Relaxed structures from a DFT study of F at the Σ9 (114)[1-10] symmetric tilt grain boundary in bcc Mo

They can include metastable forms and reference structures, such as a clean host or a free molecule. Learned potentials proposed many of the starting structures, and made any amorphous part.

A bicrystal and its third vector (FMo144), relaxed in r2SCAN:
145
Lattice="8.9117 0 -0.001 0 9.4523 0.0111 -0.003 0.032 27.3716" pbc="T T T"
Mo 1.115 3.688 0.082
Mo 5.566 3.687 0.082
Mo 3.341 8.424 0.08
Mo 7.795 8.42 0.08
Mo 1.114 1.063 0.307
Mo 5.564 1.062 0.299
Mo 3.344 5.792 0.286
Mo 7.792 5.785 0.294
Mo 3.341 3.182 1.463
Mo 7.795 3.183 1.461
Mo 1.113 7.91 1.461
Mo 5.568 7.91 1.464
Mo 3.341 0.618 2.092
Mo 7.797 0.618 2.085
Mo 1.112 5.346 2.083
Mo 5.569 5.344 2.084
Mo 1.113 2.656 2.862
Mo 5.568 2.656 2.863
Mo 3.341 7.382 2.858
Mo 7.796 7.38 2.859
Mo 1.112 0.056 3.556
Mo 5.57 0.056 3.556
Mo 3.34 4.783 3.557
Mo 7.797 4.783 3.554
Mo 3.341 2.128 4.348
Mo 7.795 2.127 4.347
Mo 1.112 6.853 4.348
Mo 5.568 6.852 4.35
Mo 1.113 4.252 5.046
Mo 5.567 4.252 5.049
Mo 7.796 8.977 5.047
Mo 3.341 8.977 5.052
Mo 1.111 1.622 5.812
Mo 5.57 1.621 5.816
Mo 3.34 6.348 5.811
Mo 7.795 6.346 5.815
Mo 3.341 3.733 6.529
Mo 7.796 3.736 6.528
Mo 1.113 8.458 6.526
Mo 5.567 8.459 6.528
Mo 3.34 1.092 7.317
Mo 7.795 1.086 7.32
Mo 1.116 5.817 7.324
Mo 5.565 5.818 7.326
Mo 1.111 3.205 8.022
Mo 5.569 3.206 8.028
Mo 3.343 7.932 8.035
Mo 7.794 7.928 8.023
Mo 1.11 0.58 8.778
Mo 5.569 0.581 8.787
Mo 3.346 5.309 8.778
Mo 7.797 5.31 8.784
Mo 3.335 2.692 9.498
Mo 7.795 2.697 9.501
Mo 1.106 7.426 9.502
Mo 5.576 7.427 9.503
Mo 3.337 0.027 10.267
Mo 7.796 0.04 10.29
Mo 1.099 4.77 10.294
Mo 5.57 4.772 10.306
Mo 1.12 2.156 10.988
Mo 5.558 2.153 11.002
Mo 3.343 6.898 11.01
Mo 7.797 6.904 11.004
Mo 7.817 4.218 11.65
Mo 3.31 4.225 11.699
Mo 1.11 8.931 11.72
Mo 5.571 8.928 11.739
Mo 3.319 1.592 12.384
Mo 7.82 1.575 12.362
Mo 1.098 6.408 12.408
Mo 5.589 6.42 12.41
Mo 5.577 1.049 13.756
Mo 1.094 1.069 13.756
Mo 1.493 3.68 13.783
Mo 4.895 3.665 13.785
F 7.088 3.73 13.787
Mo 7.876 5.816 13.788
Mo 3.347 5.85 13.784
Mo 7.791 8.379 14.011
Mo 3.343 8.485 14.072
Mo 3.314 1.567 15.175
Mo 7.812 1.55 15.188
Mo 1.098 6.346 15.181
Mo 5.582 6.366 15.18
Mo 1.107 8.887 15.817
Mo 5.56 8.887 15.806
Mo 3.308 4.199 15.873
Mo 7.813 4.185 15.912
Mo 1.114 2.125 16.568
Mo 5.554 2.12 16.555
Mo 3.335 6.849 16.583
Mo 7.792 6.851 16.587
Mo 1.096 4.722 17.287
Mo 5.563 4.725 17.277
Mo 3.33 9.446 17.295
Mo 7.791 9.458 17.266
Mo 3.329 2.646 18.077
Mo 7.789 2.652 18.069
Mo 1.102 7.38 18.073
Mo 5.569 7.382 18.074
Mo 1.103 0.533 18.774
Mo 5.565 0.534 18.769
Mo 3.34 5.265 18.799
Mo 7.791 5.264 18.793
Mo 1.105 3.156 19.54
Mo 5.564 3.157 19.534
Mo 3.336 7.888 19.539
Mo 7.788 7.884 19.549
Mo 7.789 1.046 20.253
Mo 3.335 1.052 20.255
Mo 1.11 5.772 20.254
Mo 5.559 5.773 20.251
Mo 7.79 3.69 21.048
Mo 1.107 8.418 21.046
Mo 5.561 8.418 21.045
Mo 3.336 3.688 21.05
Mo 1.106 1.576 21.756
Mo 5.565 1.576 21.754
Mo 3.334 6.307 21.763
Mo 7.79 6.306 21.759
Mo 1.108 4.202 22.511
Mo 5.562 4.202 22.508
Mo 3.335 8.929 22.506
Mo 7.79 8.929 22.511
Mo 3.335 2.081 23.229
Mo 7.79 2.081 23.229
Mo 1.106 6.808 23.228
Mo 5.563 6.806 23.226
Mo 3.333 4.744 24.013
Mo 7.792 4.743 24.015
Mo 1.105 9.467 24.013
Mo 5.564 9.468 24.014
Mo 1.106 2.618 24.723
Mo 5.563 2.619 24.722
Mo 3.335 7.345 24.729
Mo 7.79 7.342 24.73
Mo 3.335 0.592 25.434
Mo 7.791 0.59 25.436
Mo 1.107 5.317 25.44
Mo 5.563 5.316 25.437
Mo 3.335 3.14 26.109
Mo 7.79 3.14 26.109
Mo 1.108 7.868 26.11
Mo 5.561 7.866 26.11

A bicrystal and its third vector (Mo144), relaxed in r2SCAN:
144
Lattice="8.9117 0 0 0 9.4523 0 0 0 27.2859" pbc="T T T"
Mo 1.114 3.696 0.084
Mo 5.57 3.696 0.084
Mo 3.342 8.422 0.084
Mo 7.798 8.422 0.084
Mo 1.114 1.066 0.284
Mo 5.57 1.066 0.284
Mo 3.342 5.792 0.284
Mo 7.798 5.792 0.284
Mo 3.342 3.184 1.465
Mo 7.798 3.184 1.465
Mo 1.114 7.91 1.465
Mo 5.57 7.91 1.465
Mo 3.342 0.62 2.089
Mo 7.798 0.62 2.089
Mo 1.114 5.347 2.089
Mo 5.57 5.347 2.089
Mo 1.114 2.658 2.863
Mo 5.57 2.658 2.863
Mo 3.342 7.384 2.863
Mo 7.798 7.384 2.863
Mo 1.114 0.059 3.556
Mo 5.57 0.059 3.556
Mo 3.342 4.786 3.556
Mo 7.798 4.786 3.556
Mo 3.342 2.129 4.349
Mo 7.798 2.129 4.349
Mo 1.114 6.855 4.349
Mo 5.57 6.855 4.349
Mo 1.114 4.253 5.05
Mo 5.57 4.253 5.05
Mo 3.342 8.98 5.05
Mo 7.798 8.98 5.05
Mo 1.114 1.625 5.816
Mo 5.57 1.625 5.816
Mo 3.342 6.351 5.816
Mo 7.798 6.351 5.816
Mo 3.342 3.737 6.528
Mo 7.798 3.737 6.528
Mo 1.114 8.463 6.528
Mo 5.57 8.463 6.528
Mo 3.342 1.092 7.324
Mo 7.798 1.092 7.324
Mo 1.114 5.818 7.324
Mo 5.57 5.818 7.324
Mo 1.114 3.206 8.031
Mo 5.57 3.206 8.031
Mo 3.342 7.932 8.031
Mo 7.798 7.932 8.031
Mo 1.114 0.581 8.785
Mo 5.57 0.581 8.785
Mo 3.342 5.307 8.785
Mo 7.798 5.307 8.785
Mo 3.342 2.702 9.502
Mo 7.798 2.702 9.502
Mo 1.114 7.428 9.502
Mo 5.57 7.428 9.502
Mo 3.342 0.04 10.289
Mo 7.798 0.04 10.289
Mo 1.114 4.766 10.289
Mo 5.57 4.766 10.289
Mo 1.114 2.165 10.998
Mo 5.57 2.165 10.998
Mo 3.342 6.892 10.998
Mo 7.798 6.892 10.998
Mo 3.342 4.193 11.714
Mo 7.798 4.193 11.714
Mo 1.114 8.919 11.714
Mo 5.57 8.919 11.714
Mo 3.342 1.643 12.384
Mo 7.798 1.643 12.384
Mo 1.114 6.369 12.384
Mo 5.57 6.369 12.384
Mo 1.114 1.03 13.727
Mo 5.57 1.03 13.727
Mo 3.342 5.757 13.727
Mo 7.798 5.757 13.727
Mo 1.114 3.66 13.927
Mo 5.57 3.66 13.927
Mo 3.342 8.386 13.927
Mo 7.798 8.386 13.927
Mo 3.342 1.542 15.108
Mo 7.798 1.542 15.108
Mo 1.114 6.268 15.108
Mo 5.57 6.268 15.108
Mo 3.342 4.106 15.732
Mo 7.798 4.106 15.732
Mo 1.114 8.832 15.732
Mo 5.57 8.832 15.732
Mo 1.114 2.068 16.506
Mo 5.57 2.068 16.506
Mo 3.342 6.794 16.506
Mo 7.798 6.794 16.506
Mo 1.114 4.667 17.199
Mo 5.57 4.667 17.199
Mo 3.342 9.393 17.199
Mo 7.798 9.393 17.199
Mo 3.342 2.597 17.992
Mo 7.798 2.597 17.992
Mo 1.114 7.323 17.992
Mo 5.57 7.323 17.992
Mo 1.114 0.473 18.693
Mo 5.57 0.473 18.693
Mo 3.342 5.199 18.693
Mo 7.798 5.199 18.693
Mo 1.114 3.101 19.459
Mo 5.57 3.101 19.459
Mo 3.342 7.827 19.459
Mo 7.798 7.827 19.459
Mo 3.342 0.989 20.171
Mo 7.798 0.989 20.171
Mo 1.114 5.715 20.171
Mo 5.57 5.715 20.171
Mo 3.342 3.634 20.966
Mo 7.798 3.634 20.966
Mo 1.114 8.36 20.966
Mo 5.57 8.36 20.966
Mo 1.114 1.52 21.674
Mo 5.57 1.52 21.674
Mo 3.342 6.247 21.674
Mo 7.798 6.247 21.674
Mo 1.114 4.145 22.428
Mo 5.57 4.145 22.428
Mo 3.342 8.871 22.428
Mo 7.798 8.871 22.428
Mo 3.342 2.025 23.145
Mo 7.798 2.025 23.145
Mo 1.114 6.751 23.145
Mo 5.57 6.751 23.145
Mo 3.342 4.686 23.932
Mo 7.798 4.686 23.932
Mo 1.114 9.412 23.932
Mo 5.57 9.412 23.932
Mo 1.114 2.561 24.641
Mo 5.57 2.561 24.641
Mo 3.342 7.287 24.641
Mo 7.798 7.287 24.641
Mo 3.342 0.533 25.357
Mo 7.798 0.533 25.357
Mo 1.114 5.259 25.357
Mo 5.57 5.259 25.357
Mo 3.342 3.083 26.027
Mo 7.798 3.083 26.027
Mo 1.114 7.809 26.027
Mo 5.57 7.809 26.027

A bicrystal and its third vector (Mo72), relaxed in r2SCAN:
72
Lattice="6.6838 -4.7262 0 2.2279 4.7262 0 0 0 27.2751" pbc="T T T"
Mo 3.341 -1.029 0.087
Mo 7.797 -1.029 0.087
Mo 1.113 1.067 0.266
Mo 5.569 1.067 0.266
Mo 5.57 -1.548 1.465
Mo 3.342 3.178 1.465
Mo 3.341 0.617 2.089
Mo 7.797 0.617 2.089
Mo 3.342 -2.073 2.861
Mo 7.798 -2.073 2.861
Mo 1.113 0.054 3.553
Mo 5.569 0.054 3.553
Mo 5.57 -2.604 4.348
Mo 3.342 2.122 4.348
Mo 3.341 -0.48 5.048
Mo 7.797 -0.48 5.048
Mo 1.114 1.617 5.814
Mo 5.57 1.617 5.814
Mo 5.569 -0.996 6.524
Mo 3.341 3.73 6.524
Mo 5.569 -3.643 7.323
Mo 3.342 1.083 7.323
Mo 3.341 -1.528 8.028
Mo 7.797 -1.528 8.028
Mo 1.115 0.572 8.785
Mo 5.57 0.572 8.785
Mo 5.57 -2.033 9.499
Mo 3.342 2.693 9.499
Mo 3.342 0.03 10.288
Mo 7.798 0.03 10.288
Mo 1.114 2.157 10.994
Mo 5.57 2.157 10.994
Mo 1.115 -0.541 11.716
Mo 5.571 -0.541 11.716
Mo 5.57 -3.091 12.379
Mo 3.342 1.635 12.379
Mo 1.115 1.029 13.724
Mo 5.571 1.029 13.724
Mo 3.343 -1.067 13.904
Mo 7.798 -1.067 13.904
Mo 5.57 -3.178 15.102
Mo 3.342 1.548 15.102
Mo 1.115 -0.617 15.726
Mo 5.571 -0.617 15.726
Mo 1.114 2.073 16.499
Mo 5.57 2.073 16.499
Mo 3.343 -0.054 17.191
Mo 7.799 -0.054 17.191
Mo 5.57 -2.122 17.985
Mo 3.342 2.604 17.985
Mo 1.115 0.48 18.685
Mo 5.57 0.48 18.685
Mo 3.342 -1.617 19.452
Mo 7.798 -1.617 19.452
Mo 5.57 -3.73 20.162
Mo 3.342 0.996 20.162
Mo 5.57 -1.083 20.96
Mo 3.342 3.643 20.96
Mo 1.114 1.528 21.666
Mo 5.57 1.528 21.666
Mo 3.341 -0.572 22.423
Mo 7.797 -0.572 22.423
Mo 5.57 -2.693 23.136
Mo 3.342 2.033 23.136
Mo 1.114 -0.03 23.926
Mo 5.569 -0.03 23.926
Mo 3.342 -2.157 24.631
Mo 7.797 -2.157 24.631
Mo 3.341 0.541 25.353
Mo 7.797 0.541 25.353
Mo 5.57 -1.635 26.016
Mo 3.342 3.091 26.016
